Relaxed surfaces of Na3BiNi2O6 (C2/m)

Miller indices refer to the conventional cell with roughly a = 5.5 Å, b = 9.5 Å, c = 5.7 Å, beta = 108.3°. A slab's termination, or an adsorbate's site, needn't be the most stable one. Unless it was free, the lattice is the bulk crystal's, which may come from another functional.

A (131) slab (8 Bi, 24 Na, 16 Ni and 48 O atoms), relaxed in r2SCAN:
96
Lattice="9.3511 0 0 3.073 12.8809 0 0 0 21.8085" pbc="T T F"
Na 7.815 4.41 7.385
Na 4.615 4.54 7.369
O 9.416 6.333 7.436
Na 4.676 10.851 7.385
Na 10.827 10.98 7.369
O 6.277 12.773 7.436
Na 1.615 4.594 7.504
O 6.154 6.319 7.464
O 3.111 6.406 7.48
Na 7.827 11.035 7.504
O 9.323 12.846 7.48
O 12.366 12.759 7.464
Bi 1.568 1.263 7.559
Bi 7.78 7.704 7.559
Ni 4.724 1.182 7.684
Ni 7.769 1.168 7.691
O 3.201 2.681 7.686
O 6.236 2.657 7.691
O 9.284 2.67 7.683
Ni 4.63 7.608 7.691
Ni 10.936 7.623 7.684
O 3.097 9.098 7.691
O 6.145 9.111 7.683
O 9.413 9.121 7.686
O 1.571 1.369 9.645
O 7.783 7.81 9.645
O 4.667 1.364 9.711
O 7.823 1.379 9.711
Na 3.154 5.966 9.735
O 4.684 7.82 9.711
O 10.879 7.805 9.711
Na 9.366 12.406 9.735
Ni 3.136 2.792 9.771
Bi 6.236 2.821 9.794
Ni 9.349 2.798 9.774
Na 9.35 5.988 9.773
Ni 6.209 9.238 9.774
Ni 9.348 9.233 9.771
Bi 3.097 9.261 9.794
Na 6.211 12.429 9.773
O 1.563 4.186 9.879
O 4.659 4.225 9.922
O 7.813 4.234 9.912
Na 6.191 6.04 9.859
O 7.775 10.627 9.879
O 4.674 10.675 9.912
O 10.871 10.665 9.922
Na 3.052 12.48 9.859
Na 1.614 1.058 11.949
O 3.146 2.873 11.887
O 6.243 2.911 11.93
O 9.344 2.863 11.896
Na 7.826 7.498 11.949
O 6.205 9.304 11.896
O 9.358 9.313 11.887
O 3.104 9.352 11.93
Na 7.807 1.109 12.036
Bi 1.57 4.277 12.015
Ni 4.669 4.305 12.037
Ni 7.808 4.3 12.035
Na 4.667 7.549 12.036
Ni 4.669 10.74 12.035
Bi 7.782 10.717 12.015
Ni 10.881 10.746 12.037
Na 4.652 1.131 12.074
O 3.139 5.733 12.097
O 9.334 5.718 12.097
Na 10.864 7.572 12.074
O 6.195 12.159 12.097
O 9.351 12.174 12.097
O 6.234 5.728 12.164
O 3.096 12.168 12.164
O 1.57 4.44 14.118
O 4.604 4.417 14.122
O 7.872 4.427 14.126
Ni 3.081 5.915 14.125
Ni 9.388 5.93 14.118
O 4.733 10.868 14.126
O 7.782 10.881 14.118
O 10.816 10.857 14.122
Ni 6.249 12.37 14.118
Ni 9.293 12.356 14.125
Bi 6.238 5.834 14.25
Bi 3.099 12.275 14.25
O 4.695 0.692 14.329
O 1.651 0.779 14.344
Na 6.191 2.503 14.305
O 10.907 7.132 14.329
O 7.863 7.219 14.344
Na 3.052 8.944 14.305
O 7.741 0.765 14.372
Na 3.19 2.558 14.44
Na 9.342 2.687 14.423
O 4.601 7.205 14.372
Na 9.402 8.998 14.44
Na 6.203 9.128 14.423

A (131) slab with O added as an adsorbate (8 Bi, 24 Na, 16 Ni and 49 O atoms), relaxed in r2SCAN with the first 48 atoms held:
97
Lattice="9.3511 0 0 3.073 12.8809 0 0 0 21.8085" pbc="T T F"
Na 7.815 4.41 6.135
Na 4.615 4.54 6.119
Na 4.676 10.851 6.135
Na 10.827 10.98 6.119
O 6.154 6.319 6.214
O 9.416 6.333 6.186
O 3.111 6.406 6.23
O 6.277 12.773 6.186
O 9.323 12.846 6.23
O 12.366 12.759 6.214
Bi 1.568 1.263 6.309
Na 1.615 4.594 6.254
Bi 7.78 7.704 6.309
Na 7.827 11.035 6.254
Ni 4.724 1.182 6.434
Ni 7.769 1.168 6.441
O 3.201 2.681 6.436
O 6.236 2.657 6.441
O 9.284 2.67 6.432
Ni 4.63 7.608 6.441
Ni 10.936 7.623 6.434
O 3.097 9.098 6.441
O 6.145 9.111 6.433
O 9.413 9.121 6.436
O 1.571 1.369 8.395
O 7.783 7.81 8.395
O 4.667 1.364 8.461
O 7.823 1.379 8.461
Ni 3.136 2.792 8.521
Bi 6.236 2.821 8.544
Ni 9.349 2.798 8.524
Na 3.154 5.966 8.485
Na 9.35 5.988 8.523
O 4.684 7.82 8.461
O 10.879 7.805 8.461
Ni 6.209 9.238 8.524
Ni 9.348 9.233 8.521
Bi 3.097 9.261 8.544
Na 6.211 12.429 8.523
Na 9.366 12.406 8.485
O 1.563 4.186 8.629
Na 6.191 6.04 8.609
O 7.775 10.627 8.629
Na 3.052 12.48 8.609
O 4.659 4.225 8.672
O 7.813 4.234 8.662
O 4.674 10.675 8.662
O 10.871 10.665 8.672
O 3.133 2.871 10.631
O 9.339 2.857 10.644
O 3.106 9.34 10.647
O 6.234 9.291 10.622
O 9.417 9.394 10.622
Na 1.561 1.025 10.74
O 6.242 2.905 10.684
Na 7.832 7.489 10.707
Bi 7.754 10.74 10.732
Ni 10.866 10.765 10.729
Na 7.827 1.077 10.822
Na 4.622 1.155 10.802
Bi 1.564 4.275 10.77
Ni 4.665 4.302 10.797
Ni 7.803 4.295 10.794
Na 4.638 7.573 10.843
Ni 4.636 10.75 10.755
O 6.196 12.191 10.793
O 9.289 12.214 10.789
O 3.133 5.731 10.868
O 6.225 5.727 10.927
O 9.337 5.723 10.861
Na 10.915 7.602 10.914
O 3.001 12.027 10.922
O 10.716 10.812 12.56
O 4.891 10.942 12.726
O 7.669 10.973 12.848
Ni 6.219 12.302 12.833
Ni 9.266 12.343 12.817
O 1.559 4.407 12.872
O 4.598 4.396 12.874
O 7.872 4.413 12.88
Ni 3.078 5.891 12.903
Ni 9.384 5.906 12.891
O 4.563 0.656 13.044
Bi 6.234 5.82 13.016
O 1.682 0.641 13.078
O 7.802 0.695 13.123
Na 6.188 2.451 13.068
O 7.859 7.217 13.088
Na 3.14 2.53 13.216
Na 9.318 2.613 13.186
O 10.904 7.099 13.16
O 4.587 7.185 13.178
Na 9.426 8.976 13.223
Na 6.159 9.119 13.193
Bi 3.068 12.088 13.203
Na 3.006 8.886 13.812
O 2.911 11.03 14.863

A (131) slab with O added as an adsorbate (8 Bi, 24 Na, 16 Ni and 49 O atoms), relaxed in r2SCAN with the first 48 atoms held:
97
Lattice="9.3511 0 0 3.073 12.8809 0 0 0 21.8085" pbc="T T F"
Na 7.815 4.41 6.135
Na 4.615 4.54 6.119
Na 4.676 10.851 6.135
Na 10.827 10.98 6.119
O 6.154 6.319 6.214
O 9.416 6.333 6.186
O 3.111 6.406 6.23
O 6.277 12.773 6.186
O 9.323 12.846 6.23
O 12.366 12.759 6.214
Bi 1.568 1.263 6.309
Na 1.615 4.594 6.254
Bi 7.78 7.704 6.309
Na 7.827 11.035 6.254
Ni 4.724 1.182 6.434
Ni 7.769 1.168 6.441
O 3.201 2.681 6.436
O 6.236 2.657 6.441
O 9.284 2.67 6.432
Ni 4.63 7.608 6.441
Ni 10.936 7.623 6.434
O 3.097 9.098 6.441
O 6.145 9.111 6.433
O 9.413 9.121 6.436
O 1.571 1.369 8.395
O 7.783 7.81 8.395
O 4.667 1.364 8.461
O 7.823 1.379 8.461
Ni 3.136 2.792 8.521
Bi 6.236 2.821 8.544
Ni 9.349 2.798 8.524
Na 3.154 5.966 8.485
Na 9.35 5.988 8.523
O 4.684 7.82 8.461
O 10.879 7.805 8.461
Ni 6.209 9.238 8.524
Ni 9.348 9.233 8.521
Bi 3.097 9.261 8.544
Na 6.211 12.429 8.523
Na 9.366 12.406 8.485
O 1.563 4.186 8.629
Na 6.191 6.04 8.609
O 7.775 10.627 8.629
Na 3.052 12.48 8.609
O 4.659 4.225 8.672
O 7.813 4.234 8.662
O 4.674 10.675 8.662
O 10.871 10.665 8.672
O 3.146 2.875 10.635
O 9.337 2.864 10.646
O 9.351 9.305 10.627
Na 1.594 1.039 10.732
O 6.237 2.91 10.683
Na 7.825 7.488 10.695
O 3.101 9.341 10.678
O 6.211 9.301 10.654
Bi 7.785 10.702 10.748
Na 7.815 1.08 10.808
Na 4.642 1.159 10.775
Bi 1.568 4.273 10.764
Ni 4.665 4.309 10.787
Ni 7.805 4.3 10.783
O 3.13 5.737 10.84
O 9.332 5.716 10.844
Na 4.666 7.552 10.784
Na 10.861 7.571 10.819
Ni 4.66 10.737 10.801
Ni 10.897 10.752 10.803
O 6.234 5.73 10.912
O 6.228 12.162 10.856
O 9.317 12.185 10.852
O 3.092 12.146 11.007
O 10.708 10.832 12.84
O 4.581 4.443 12.853
O 7.873 4.43 12.874
O 1.552 4.453 12.869
Ni 3.082 5.933 12.866
Ni 9.385 5.927 12.865
O 4.76 10.807 12.858
O 7.831 10.92 12.885
Ni 9.358 12.224 12.877
Ni 6.196 12.274 12.861
O 4.775 0.619 13.003
Bi 6.232 5.842 12.999
Na 3.06 8.958 13.046
O 7.62 0.708 13.093
O 1.681 0.811 13.063
Na 6.258 2.59 13.119
Na 9.337 2.66 13.134
O 10.908 7.136 13.073
O 4.598 7.215 13.116
O 7.858 7.224 13.09
Bi 3.126 12.26 13.147
Na 9.405 8.957 13.201
Na 6.215 9.103 13.187
Na 3.082 2.696 13.363
O 4.729 1.272 14.231

A (131) slab with O added as an adsorbate (8 Bi, 24 Na, 16 Ni and 49 O atoms), relaxed in r2SCAN with the first 48 atoms held:
97
Lattice="9.3511 0 0 3.073 12.8809 0 0 0 21.8085" pbc="T T F"
Na 7.815 4.41 6.135
Na 4.615 4.54 6.119
Na 4.676 10.851 6.135
Na 10.827 10.98 6.119
O 6.154 6.319 6.214
O 9.416 6.333 6.186
O 3.111 6.406 6.23
O 6.277 12.773 6.186
O 9.323 12.846 6.23
O 12.366 12.759 6.214
Bi 1.568 1.263 6.309
Na 1.615 4.594 6.254
Bi 7.78 7.704 6.309
Na 7.827 11.035 6.254
Ni 4.724 1.182 6.434
Ni 7.769 1.168 6.441
O 3.201 2.681 6.436
O 6.236 2.657 6.441
O 9.284 2.67 6.432
Ni 4.63 7.608 6.441
Ni 10.936 7.623 6.434
O 3.097 9.098 6.441
O 6.145 9.111 6.433
O 9.413 9.121 6.436
O 1.571 1.369 8.395
O 7.783 7.81 8.395
O 4.667 1.364 8.461
O 7.823 1.379 8.461
Ni 3.136 2.792 8.521
Bi 6.236 2.821 8.544
Ni 9.349 2.798 8.524
Na 3.154 5.966 8.485
Na 9.35 5.988 8.523
O 4.684 7.82 8.461
O 10.879 7.805 8.461
Ni 6.209 9.238 8.524
Ni 9.348 9.233 8.521
Bi 3.097 9.261 8.544
Na 6.211 12.429 8.523
Na 9.366 12.406 8.485
O 1.563 4.186 8.629
Na 6.191 6.04 8.609
O 7.775 10.627 8.629
Na 3.052 12.48 8.609
O 4.659 4.225 8.672
O 7.813 4.234 8.662
O 4.674 10.675 8.662
O 10.871 10.665 8.672
O 3.138 2.874 10.648
O 9.357 2.858 10.641
O 6.201 9.31 10.636
O 9.365 9.313 10.629
Na 1.617 1.051 10.698
O 6.24 2.888 10.675
Bi 1.569 4.269 10.748
Na 7.782 7.482 10.675
O 3.103 9.344 10.684
Na 4.655 1.131 10.824
Na 7.81 1.111 10.788
Ni 4.678 4.302 10.803
Ni 7.776 4.296 10.815
O 3.094 5.762 10.849
Na 4.693 7.517 10.797
Na 10.852 7.594 10.803
Ni 4.674 10.744 10.783
Bi 7.788 10.711 10.765
Ni 10.885 10.744 10.793
O 6.203 12.158 10.846
O 9.356 12.169 10.85
O 9.312 5.718 10.886
O 3.1 12.166 10.92
O 6.223 5.69 10.985
O 4.578 4.365 12.85
Ni 9.376 5.915 12.821
O 7.934 4.379 12.852
O 1.529 4.558 12.853
Ni 3.158 5.843 12.87
O 7.941 7.225 12.918
O 4.754 10.879 12.872
O 7.784 10.874 12.869
O 10.823 10.851 12.875
Ni 6.255 12.365 12.867
Ni 9.3 12.354 12.875
Bi 3.104 12.287 13.008
O 4.704 0.678 13.078
O 1.663 0.791 13.09
O 7.736 0.762 13.121
Na 6.201 2.517 13.052
Bi 6.252 5.811 13.128
O 4.606 7.24 13.091
Na 3.183 9.051 13.06
Na 6.216 9.089 13.12
Na 3.225 2.528 13.203
Na 9.366 2.687 13.202
O 11.018 7.235 13.17
Na 9.349 9.046 13.303
O 10.197 6.756 14.249

A (131) slab with O added as an adsorbate (8 Bi, 24 Na, 16 Ni and 49 O atoms), relaxed in r2SCAN with the first 48 atoms held:
97
Lattice="9.3511 0 0 3.073 12.8809 0 0 0 21.8085" pbc="T T F"
Na 7.815 4.41 6.135
Na 4.615 4.54 6.119
Na 4.676 10.851 6.135
Na 10.827 10.98 6.119
O 6.154 6.319 6.214
O 9.416 6.333 6.186
O 3.111 6.406 6.23
O 6.277 12.773 6.186
O 9.323 12.846 6.23
O 12.366 12.759 6.214
Bi 1.568 1.263 6.309
Na 1.615 4.594 6.254
Bi 7.78 7.704 6.309
Na 7.827 11.035 6.254
Ni 4.724 1.182 6.434
Ni 7.769 1.168 6.441
O 3.201 2.681 6.436
O 6.236 2.657 6.441
O 9.284 2.67 6.432
Ni 4.63 7.608 6.441
Ni 10.936 7.623 6.434
O 3.097 9.098 6.441
O 6.145 9.111 6.433
O 9.413 9.121 6.436
O 1.571 1.369 8.395
O 7.783 7.81 8.395
O 4.667 1.364 8.461
O 7.823 1.379 8.461
Ni 3.136 2.792 8.521
Bi 6.236 2.821 8.544
Ni 9.349 2.798 8.524
Na 3.154 5.966 8.485
Na 9.35 5.988 8.523
O 4.684 7.82 8.461
O 10.879 7.805 8.461
Ni 6.209 9.238 8.524
Ni 9.348 9.233 8.521
Bi 3.097 9.261 8.544
Na 6.211 12.429 8.523
Na 9.366 12.406 8.485
O 1.563 4.186 8.629
Na 6.191 6.04 8.609
O 7.775 10.627 8.629
Na 3.052 12.48 8.609
O 4.659 4.225 8.672
O 7.813 4.234 8.662
O 4.674 10.675 8.662
O 10.871 10.665 8.672
O 3.141 2.87 10.645
O 9.338 2.869 10.637
O 9.343 9.308 10.632
Na 1.584 1.034 10.726
O 6.234 2.905 10.682
Na 7.822 7.491 10.699
O 3.104 9.328 10.675
O 6.214 9.304 10.657
Bi 7.781 10.71 10.747
Na 7.844 1.082 10.752
Na 4.647 1.154 10.806
Bi 1.564 4.277 10.761
Ni 4.665 4.301 10.792
Ni 7.801 4.298 10.786
O 3.135 5.729 10.849
O 9.328 5.718 10.846
Na 4.665 7.551 10.788
Na 10.858 7.575 10.825
Ni 4.658 10.739 10.799
Ni 10.908 10.739 10.82
O 6.231 12.185 10.848
O 6.228 5.724 10.918
O 9.367 12.168 10.883
O 3.102 12.128 10.987
O 4.752 10.814 12.848
Ni 9.305 12.332 12.841
O 1.548 4.449 12.866
O 4.596 4.411 12.878
O 7.867 4.427 12.877
Ni 3.073 5.922 12.874
Ni 9.379 5.928 12.867
O 10.741 10.806 12.852
O 7.805 10.998 12.856
Ni 6.167 12.301 12.862
O 7.652 0.755 12.953
Bi 6.23 5.835 13.005
O 1.632 0.817 13.067
Na 6.232 2.543 13.123
Na 9.313 2.644 13.111
O 10.902 7.13 13.078
O 4.59 7.199 13.122
O 7.854 7.226 13.094
Na 3.056 8.957 13.053
Bi 3.085 12.246 13.131
O 4.554 0.807 13.167
Na 9.409 8.976 13.219
Na 6.208 9.118 13.183
Na 3.059 2.673 13.261
O 5.382 0.322 14.242

A (131) slab with O added as an adsorbate (8 Bi, 24 Na, 16 Ni and 49 O atoms), relaxed in r2SCAN with the first 48 atoms held:
97
Lattice="9.3511 0 0 3.073 12.8809 0 0 0 21.8085" pbc="T T F"
Na 7.815 4.41 6.135
Na 4.615 4.54 6.119
Na 4.676 10.851 6.135
Na 10.827 10.98 6.119
O 6.154 6.319 6.214
O 9.416 6.333 6.186
O 3.111 6.406 6.23
O 6.277 12.773 6.186
O 9.323 12.846 6.23
O 12.366 12.759 6.214
Bi 1.568 1.263 6.309
Na 1.615 4.594 6.254
Bi 7.78 7.704 6.309
Na 7.827 11.035 6.254
Ni 4.724 1.182 6.434
Ni 7.769 1.168 6.441
O 3.201 2.681 6.436
O 6.236 2.657 6.441
O 9.284 2.67 6.432
Ni 4.63 7.608 6.441
Ni 10.936 7.623 6.434
O 3.097 9.098 6.441
O 6.145 9.111 6.433
O 9.413 9.121 6.436
O 1.571 1.369 8.395
O 7.783 7.81 8.395
O 4.667 1.364 8.461
O 7.823 1.379 8.461
Ni 3.136 2.792 8.521
Bi 6.236 2.821 8.544
Ni 9.349 2.798 8.524
Na 3.154 5.966 8.485
Na 9.35 5.988 8.523
O 4.684 7.82 8.461
O 10.879 7.805 8.461
Ni 6.209 9.238 8.524
Ni 9.348 9.233 8.521
Bi 3.097 9.261 8.544
Na 6.211 12.429 8.523
Na 9.366 12.406 8.485
O 1.563 4.186 8.629
Na 6.191 6.04 8.609
O 7.775 10.627 8.629
Na 3.052 12.48 8.609
O 4.659 4.225 8.672
O 7.813 4.234 8.662
O 4.674 10.675 8.662
O 10.871 10.665 8.672
O 3.156 2.861 10.623
O 9.339 2.875 10.635
O 6.194 9.309 10.634
O 9.357 9.311 10.633
Na 1.61 1.056 10.713
O 6.253 2.912 10.68
Na 7.825 7.504 10.689
O 3.099 9.344 10.681
Na 4.656 1.124 10.825
Na 7.813 1.114 10.799
Bi 1.58 4.259 10.767
Ni 4.676 4.295 10.779
Ni 7.81 4.304 10.777
O 3.146 5.717 10.844
Na 4.661 7.553 10.78
Na 10.851 7.566 10.809
Ni 4.664 10.741 10.786
Bi 7.779 10.712 10.769
Ni 10.877 10.741 10.792
O 6.225 5.72 10.882
O 3.089 12.167 10.918
O 6.192 12.158 10.85
O 9.349 12.17 10.852
O 9.356 5.729 10.968
O 7.884 4.477 12.849
O 1.643 4.351 12.852
O 4.657 4.411 12.872
Ni 3.074 5.861 12.869
O 10.812 10.843 12.876
O 4.721 10.862 12.873
O 7.774 10.881 12.871
Ni 9.289 12.348 12.88
Ni 6.245 12.365 12.872
Ni 9.397 5.828 12.981
Bi 6.232 5.871 12.956
O 10.873 7.056 13.014
O 7.718 7.307 13
Bi 3.092 12.271 13.006
O 4.694 0.688 13.079
O 1.648 0.768 13.107
O 7.736 0.759 13.134
Na 6.193 2.494 13.071
O 4.58 7.185 13.119
Na 3.029 8.928 13.056
Na 3.203 2.534 13.219
Na 9.358 8.948 13.246
Na 6.185 9.144 13.191
Na 9.366 2.734 13.333
O 9.37 5.746 14.701

A (131) slab (8 Bi, 24 Na, 16 Ni and 48 O atoms), relaxed in r2SCAN with the first 48 atoms held:
96
Lattice="9.3511 0 0 3.073 12.8809 0 0 0 21.8085" pbc="T T F"
Na 7.815 4.41 6.135
Na 4.615 4.54 6.119
Na 4.676 10.851 6.135
Na 10.827 10.98 6.119
O 6.154 6.319 6.214
O 9.416 6.333 6.186
O 3.111 6.406 6.23
O 6.277 12.773 6.186
O 9.323 12.846 6.23
O 12.366 12.759 6.214
Bi 1.568 1.263 6.309
Na 1.615 4.594 6.254
Bi 7.78 7.704 6.309
Na 7.827 11.035 6.254
Ni 4.724 1.182 6.434
Ni 7.769 1.168 6.441
O 3.201 2.681 6.436
O 6.236 2.657 6.441
O 9.284 2.67 6.432
Ni 4.63 7.608 6.441
Ni 10.936 7.623 6.434
O 3.097 9.098 6.441
O 6.145 9.111 6.433
O 9.413 9.121 6.436
O 1.571 1.369 8.395
O 7.783 7.81 8.395
O 4.667 1.364 8.461
O 7.823 1.379 8.461
Ni 3.136 2.792 8.521
Bi 6.236 2.821 8.544
Ni 9.349 2.798 8.524
Na 3.154 5.966 8.485
Na 9.35 5.988 8.523
O 4.684 7.82 8.461
O 10.879 7.805 8.461
Ni 6.209 9.238 8.524
Ni 9.348 9.233 8.521
Bi 3.097 9.261 8.544
Na 6.211 12.429 8.523
Na 9.366 12.406 8.485
O 1.563 4.186 8.629
Na 6.191 6.04 8.609
O 7.775 10.627 8.629
Na 3.052 12.48 8.609
O 4.659 4.225 8.672
O 7.813 4.234 8.662
O 4.674 10.675 8.662
O 10.871 10.665 8.672
O 3.146 2.877 10.631
O 9.343 2.862 10.645
O 6.214 9.299 10.637
Na 1.603 1.036 10.723
O 6.239 2.911 10.679
Na 7.825 7.491 10.698
O 3.11 9.345 10.683
O 9.349 9.313 10.659
Bi 7.777 10.713 10.744
Na 4.638 1.135 10.808
Na 7.824 1.082 10.799
Bi 1.567 4.274 10.762
Ni 4.666 4.307 10.785
Ni 7.805 4.299 10.784
O 3.135 5.733 10.847
O 9.332 5.717 10.844
Na 4.668 7.549 10.782
Na 10.861 7.57 10.82
Ni 10.884 10.745 10.809
Ni 4.666 10.762 10.801
O 6.215 12.17 10.82
O 9.332 12.167 10.846
O 6.23 5.729 10.916
O 3.101 12.151 11.008
O 4.906 10.92 12.827
O 1.56 4.431 12.865
O 4.599 4.414 12.868
O 7.872 4.436 12.869
Ni 3.076 5.912 12.873
Ni 9.38 5.924 12.865
O 10.792 10.814 12.857
O 7.681 10.964 12.874
Ni 6.253 12.313 12.862
Ni 9.271 12.358 12.86
Na 6.184 2.506 13.033
Bi 6.231 5.836 13.002
Na 3.031 8.94 13.024
O 1.833 0.723 13.052
O 4.592 0.652 13.055
O 7.725 0.82 13.092
Na 9.307 2.68 13.143
O 10.902 7.12 13.076
O 4.589 7.207 13.117
O 7.862 7.225 13.09
Bi 3.068 12.261 13.142
Na 3.177 2.572 13.182
Na 9.419 8.975 13.199
Na 6.207 9.098 13.166
